Relaxed structures from a DFT study of gaseous AuMe; name: methylgold

They can include metastable forms and fragments. An ion may have rearranged or come apart. Learned potentials proposed many of the starting structures.

The neutral form of AuMe (1 Au, 1 C and 3 H atoms, singlet), relaxed in ωB97X-D3(BJ):
5
pbc="F F F"
Au 0.522 -1.06 1.382
C -0.057 0.116 -0.151
H -1.033 0.536 0.091
H -0.115 -0.498 -1.049
H 0.683 0.907 -0.273

The cation of AuMe (1 Au, 1 C and 3 H atoms, charge +1, doublet), relaxed in ωB97X-D3(BJ):
5
pbc="F F F"
Au 0.09 0.594 -1.701
C -0.013 -0.087 0.25
H 0.995 -0.457 0.437
H -0.288 0.807 0.81
H -0.784 -0.856 0.204

The anion of AuMe (1 Au, 1 C and 3 H atoms, charge -1, doublet), relaxed in ωB97X-D3(BJ):
5
pbc="F F F"
Au 1.752 -0.74 -0.245
C -0.179 0.075 0.025
H -0.852 -0.277 -0.765
H -0.135 1.171 -0.012
H -0.585 -0.229 0.997
